Relaxed structures: P4/mmm FePt(101) on P-3m1 Ta2C(0001)

2 cells of FePt(101) on 3 of Ta2C(0001), with [11-1] along [1-100]; the film is strained by +1.1% and −1.5% in the plane and +0.2% along its normal. The learned potential PET-MAD placed the film on the substrate, for up to three pairs of terminations. DFT then relaxed up to 6 Å on each side of the interface, with the rest of the substrate held and the rest of the film rigid, and the same atoms of each slab alone.

The strained slab of P4/mmm FePt(101) alone (12 Fe and 12 Pt atoms), relaxed in r2SCAN+rVV10:
24
Lattice="0 5.3739 0 -4.6539 -2.6869 0 0 0 25.6" pbc="T T F"
Fe -1.82 1.369 7.221
Fe -4.09 2.679 7.22
Pt -4.12 0.006 7.418
Pt -1.763 4.088 7.423
Pt -0.48 0.937 9.427
Pt -2.801 2.29 9.433
Fe -2.814 -0.41 9.614
Fe -0.479 3.616 9.613
Fe -3.582 -1.747 11.69
Pt -1.242 -0.383 11.718
Pt -3.568 0.963 11.721
Fe -1.254 2.283 11.69
Pt -4.36 -0.409 13.901
Fe -2.033 0.934 13.901
Fe -4.36 2.278 13.901
Pt -2.033 3.621 13.901
Fe -2.849 -0.48 16.103
Pt -0.522 0.864 16.103
Pt -2.849 2.207 16.103
Fe -0.522 3.551 16.103
Fe -3.666 -1.894 18.305
Pt -1.339 -0.551 18.305
Pt -3.666 0.793 18.305
Fe -1.339 2.136 18.305
